Relaxed surfaces of Ni15TiSi4 (P4/mmm)

Miller indices refer to the conventional cell with roughly a = 3.5 Å, c = 17.5 Å. A slab's termination, or an adsorbate's site, needn't be the most stable one. Unless it was free, the lattice is the bulk crystal's, which may come from another functional.

A (115) slab (90 Ni, 24 Si and 6 Ti atoms), relaxed in r2SCAN:
120
Lattice="4.9377 0 0 2.4689 21.315 0 0 0 24.8643" pbc="T T F"
Ni 3.727 11.938 7.316
Ni 6.148 11.938 7.316
Ti 2.469 14.173 7.319
Ni 4.938 14.191 7.339
Ni 2.469 9.826 7.409
Si 4.938 9.806 7.399
Ni 3.711 16.43 7.449
Ni 6.164 16.43 7.449
Ni 2.469 18.493 7.408
Si 4.938 18.54 7.418
Ni 2.469 1.395 7.458
Si 4.938 1.404 7.462
Ni 1.22 3.522 7.488
Ni 3.718 3.522 7.487
Si 2.469 5.609 7.465
Ni 4.938 5.61 7.483
Ni 1.255 7.735 7.459
Ni 3.683 7.735 7.459
Ni 3.715 20.624 7.462
Ni 6.161 20.624 7.462
Ni 2.469 12.735 9.331
Ti 4.938 12.739 9.281
Ni 1.241 2.071 9.448
Ni 3.697 2.071 9.448
Si 4.938 4.192 9.44
Si 2.469 8.418 9.405
Ni 4.938 8.405 9.426
Ni 1.239 10.518 9.374
Ni 3.698 10.518 9.374
Ni 3.695 14.93 9.374
Ni 6.181 14.93 9.374
Si 2.469 17.048 9.37
Ni 3.696 19.145 9.416
Ni 6.179 19.145 9.416
Si 4.938 21.276 9.415
Ni 2.469 4.188 9.482
Ni 1.232 6.311 9.46
Ni 3.705 6.311 9.46
Ni 4.938 17.036 9.463
Ni 2.469 21.262 9.46
Ni 1.239 0.66 11.443
Ni 3.699 0.66 11.443
Ni 4.938 2.783 11.425
Ni 2.469 7 11.449
Ni 1.237 9.104 11.406
Ni 3.7 9.104 11.406
Ti 2.469 11.308 11.426
Ni 4.938 11.315 11.397
Ni 3.705 13.512 11.409
Ni 6.171 13.512 11.409
Ni 2.469 15.628 11.379
Si 4.938 15.617 11.402
Ni 3.697 17.74 11.425
Ni 6.179 17.74 11.425
Si 2.469 19.849 11.438
Ni 4.938 19.861 11.399
Si 2.469 2.768 11.464
Ni 1.23 4.9 11.467
Ni 3.707 4.9 11.467
Si 4.938 7.002 11.464
Si 4.938 1.334 13.426
Ni 1.228 3.443 13.44
Ni 3.71 3.443 13.44
Ti 4.938 9.875 13.438
Si 2.469 14.181 13.4
Ni 4.938 14.183 13.416
Ni 3.699 16.283 13.397
Ni 6.176 16.283 13.397
Ni 2.469 18.4 13.44
Si 4.938 18.415 13.4
Ni 3.708 20.523 13.422
Ni 6.168 20.523 13.422
Ni 2.469 1.322 13.466
Si 2.469 5.566 13.462
Ni 4.938 5.555 13.485
Ni 1.236 7.671 13.456
Ni 3.702 7.671 13.456
Ni 2.469 9.868 13.467
Ni 3.706 12.079 13.458
Ni 6.169 12.079 13.458
Ni 1.227 2.038 15.448
Ni 3.71 2.038 15.448
Ni 2.469 4.147 15.401
Ni 2.469 12.778 15.438
Ni 3.701 14.872 15.404
Ni 6.174 14.872 15.404
Si 2.469 16.991 15.425
Ni 4.938 16.995 15.383
Ni 3.71 19.112 15.417
Ni 6.166 19.112 15.417
Ni 2.469 21.236 15.404
Si 4.938 21.222 15.45
Si 4.938 4.135 15.495
Ni 1.226 6.253 15.491
Ni 3.712 6.253 15.491
Ni 4.938 8.448 15.533
Ni 3.708 10.665 15.49
Ni 6.167 10.665 15.49
Si 4.938 12.765 15.459
Ti 2.469 8.444 15.583
Ni 1.246 0.559 17.403
Ni 3.692 0.559 17.403
Si 2.469 2.643 17.446
Ni 1.242 4.753 17.415
Ni 3.695 4.753 17.415
Ni 3.724 13.448 17.406
Ni 6.152 13.448 17.406
Ni 2.469 15.573 17.381
Si 4.938 15.574 17.399
Ni 3.689 17.661 17.377
Ni 6.186 17.661 17.377
Si 2.469 19.779 17.402
Ni 4.938 19.788 17.407
Ni 4.938 2.69 17.456
Ni 2.469 6.992 17.526
Ti 4.938 7.01 17.545
Ni 1.259 9.245 17.548
Ni 3.679 9.245 17.548
Si 2.469 11.377 17.466
Ni 4.938 11.357 17.455

A (113) slab (75 Ni, 20 Si and 5 Ti atoms), relaxed in r2SCAN:
100
Lattice="4.9377 0 0 2.4689 18.8893 0 0 0 26.5624" pbc="T T F"
Ni 2.469 11.643 7.449
Si 4.938 11.525 7.52
Ni 1.26 9.608 7.918
Ni 3.678 9.608 7.918
Si 2.469 7.57 8.359
Ni 4.938 7.586 8.395
Ni 3.716 17.141 8.38
Ni 6.159 17.141 8.381
Ni 2.469 15.013 8.672
Ti 4.938 14.977 8.685
Ni 1.222 5.566 8.822
Ni 3.716 5.566 8.822
Ni 3.711 12.853 9.083
Ni 6.165 12.853 9.083
Si 4.938 3.527 9.227
Ni 2.469 3.495 9.259
Ni 1.236 1.472 9.649
Ni 3.702 1.472 9.649
Si 2.469 10.772 9.643
Ni 4.938 10.751 9.711
Si 4.938 18.36 9.99
Ni 2.469 18.271 10.118
Ni 1.234 8.719 10.17
Ni 3.704 8.719 10.17
Ni 3.714 16.19 10.534
Ni 6.162 16.19 10.534
Ni 2.469 6.659 10.631
Si 4.938 6.655 10.6
Ni 4.938 14.035 10.946
Ti 2.469 14.055 10.932
Ni 1.236 4.601 11.048
Ni 3.702 4.601 11.048
Ni 3.699 11.898 11.438
Ni 6.177 11.898 11.438
Si 2.469 2.532 11.455
Ni 4.938 2.533 11.467
Ni 1.236 0.471 11.891
Ni 3.702 0.471 11.891
Ni 2.469 9.845 11.941
Si 4.938 9.827 11.979
Si 2.469 17.289 12.339
Ni 4.938 17.308 12.311
Ni 1.235 7.784 12.426
Ni 3.703 7.784 12.426
Ni 3.703 15.234 12.812
Ni 6.172 15.234 12.812
Si 2.469 5.705 12.864
Ni 4.938 5.71 12.854
Ni 1.234 3.636 13.281
Ni 3.703 3.636 13.281
Ni 2.469 13.081 13.281
Ti 4.938 13.081 13.281
Ni 2.469 1.563 13.708
Si 4.938 1.567 13.699
Ni 3.703 10.928 13.751
Ni 6.172 10.928 13.751
Ni 3.703 18.378 14.137
Ni 6.173 18.378 14.137
Si 2.469 8.873 14.224
Ni 4.938 8.854 14.252
Ni 2.469 16.317 14.622
Si 4.938 16.335 14.584
Ni 1.233 6.801 14.671
Ni 3.705 6.801 14.671
Ni 2.469 4.74 15.095
Si 4.938 4.741 15.107
Ni 3.699 14.264 15.125
Ni 6.177 14.264 15.124
Ni 1.233 2.672 15.514
Ni 3.705 2.672 15.514
Ti 2.469 12.107 15.63
Ni 4.938 12.127 15.616
Ni 4.938 0.614 15.931
Si 2.469 0.618 15.962
Ni 3.714 9.972 16.029
Ni 6.162 9.972 16.029
Ni 2.469 7.891 16.445
Ni 3.704 17.443 16.392
Ni 6.172 17.443 16.392
Si 4.938 7.802 16.572
Ni 1.233 5.801 16.913
Ni 3.704 5.8 16.913
Si 2.469 15.39 16.919
Ni 4.938 15.411 16.851
Si 2.469 3.745 17.335
Ni 4.938 3.777 17.303
Ni 3.711 13.309 17.48
Ni 6.165 13.309 17.48
Ni 1.247 1.707 17.74
Ni 3.691 1.707 17.74
Ni 2.469 11.149 17.891
Ti 4.938 11.185 17.878
Ni 1.222 9.021 18.182
Ni 3.716 9.021 18.182
Si 2.469 18.592 18.203
Ni 4.938 18.576 18.167
Ni 3.678 16.554 18.645
Ni 6.197 16.554 18.645
Si 4.938 14.637 19.042
Ni 2.469 14.519 19.113

A (001) slab (15 Ni, 4 Si and 1 Ti atoms), relaxed in r2SCAN with the first 8 atoms held:
20
Lattice="3.4915 0 0 0 3.4915 0 0 0 30.368" pbc="T T F"
Ni 1.746 0 12.505
Ni 0 1.746 12.505
Ni 0 0 14.225
Si 1.746 1.746 14.22
Ni 1.746 0 15.943
Ni 0 1.746 15.943
Ni 0 0 17.651
Si 1.746 1.746 17.66
Ni 0 0 7.287
Si 1.746 1.746 7.48
Ni 1.746 0 9.05
Ni 0 1.746 9.05
Ni 0 0 10.768
Si 1.746 1.746 10.826
Ni 1.746 0 19.358
Ni 0 1.746 19.358
Ni 0 0 21.19
Ti 1.746 1.746 21.239
Ni 1.746 0 22.95
Ni 0 1.746 22.95

A (112) slab (75 Ni, 20 Si and 5 Ti atoms), relaxed in r2SCAN with the first 36 atoms held:
100
Lattice="4.9377 0 0 0 18.0646 0 0 0 26.355" pbc="T T F"
Ni 1.234 3.363 11.16
Ni 3.703 3.363 11.16
Ni 0 8.662 11.382
Si 2.469 8.658 11.381
Ni 1.234 13.947 11.601
Ni 3.703 13.947 11.601
Si 0 1.374 11.878
Ni 2.469 1.383 11.88
Ni 1.234 6.67 12.1
Ni 3.703 6.67 12.1
Ni 0 11.958 12.319
Si 2.469 11.966 12.321
Ni 1.234 17.458 12.598
Ni 3.703 17.458 12.598
Si 0 4.683 12.818
Ni 2.469 4.678 12.817
Ni 1.234 9.978 13.039
Ni 3.703 9.978 13.039
Ni 0 15.365 13.287
Ti 2.469 15.365 13.287
Ni 1.234 2.688 13.535
Ni 3.703 2.688 13.535
Si 0 7.983 13.756
Ni 2.469 7.987 13.757
Ni 1.234 13.273 13.976
Ni 3.703 13.273 13.976
Ni 0 0.708 14.255
Si 2.469 0.7 14.253
Ni 1.234 5.996 14.475
Ni 3.703 5.996 14.475
Si 0 11.292 14.696
Ni 2.469 11.283 14.694
Ni 1.234 16.783 14.973
Ni 3.703 16.783 14.973
Ni 0 4.004 15.192
Si 2.469 4.008 15.193
Ni 1.202 7.93 7.507
Ni 3.736 7.93 7.507
Si 2.469 13.18 7.745
Ni 0 13.268 7.662
Ni 1.246 0.739 7.956
Ni 3.692 0.739 7.956
Si 0 5.97 8.133
Ni 2.469 5.98 8.129
Ni 1.218 11.297 8.317
Ni 3.719 11.297 8.317
Ni 0 16.739 8.511
Ti 2.469 16.709 8.525
Ni 1.247 4.036 8.795
Ni 3.691 4.036 8.795
Ni 2.469 9.327 9.034
Si 0 9.352 8.961
Ni 1.24 14.646 9.16
Ni 3.698 14.646 9.16
Si 2.469 2.104 9.428
Ni 0 2.057 9.546
Ni 1.235 7.331 9.769
Ni 3.702 7.331 9.769
Si 0 12.63 9.933
Ni 2.469 12.619 9.994
Ni 1.245 0.063 10.225
Ni 3.692 0.063 10.225
Si 2.469 5.338 10.442
Ni 0 5.332 10.46
Ni 1.234 10.646 10.676
Ni 3.704 10.646 10.676
Ni 2.469 16.034 10.879
Ti 0 16.053 10.866
Ni 1.24 9.307 15.396
Ni 3.698 9.307 15.396
Ti 0 14.688 15.71
Ni 2.469 14.701 15.696
Ni 1.237 2.009 15.885
Ni 3.701 2.009 15.885
Ni 0 7.338 16.075
Si 2.469 7.309 16.14
Ni 1.246 12.615 16.349
Ni 3.692 12.615 16.349
Si 0 0.021 16.637
Ni 2.469 0.04 16.576
Ni 1.212 5.307 16.901
Ni 3.725 5.307 16.901
Ni 0 10.625 17.006
Si 2.469 10.593 17.123
Ni 1.241 16.089 17.42
Ni 3.696 16.089 17.42
Si 0 3.317 17.522
Ni 2.469 3.352 17.515
Ni 1.249 8.671 17.756
Ni 3.688 8.671 17.756
Ni 0 13.994 18.066
Ti 2.469 14.027 18.052
Ni 1.211 1.376 18.223
Ni 3.727 1.376 18.223
Si 0 6.779 18.313
Ni 2.469 6.691 18.403
Ni 1.245 11.928 18.616
Ni 3.692 11.928 18.616
Si 2.469 17.578 18.839
Ni 0 17.472 18.914
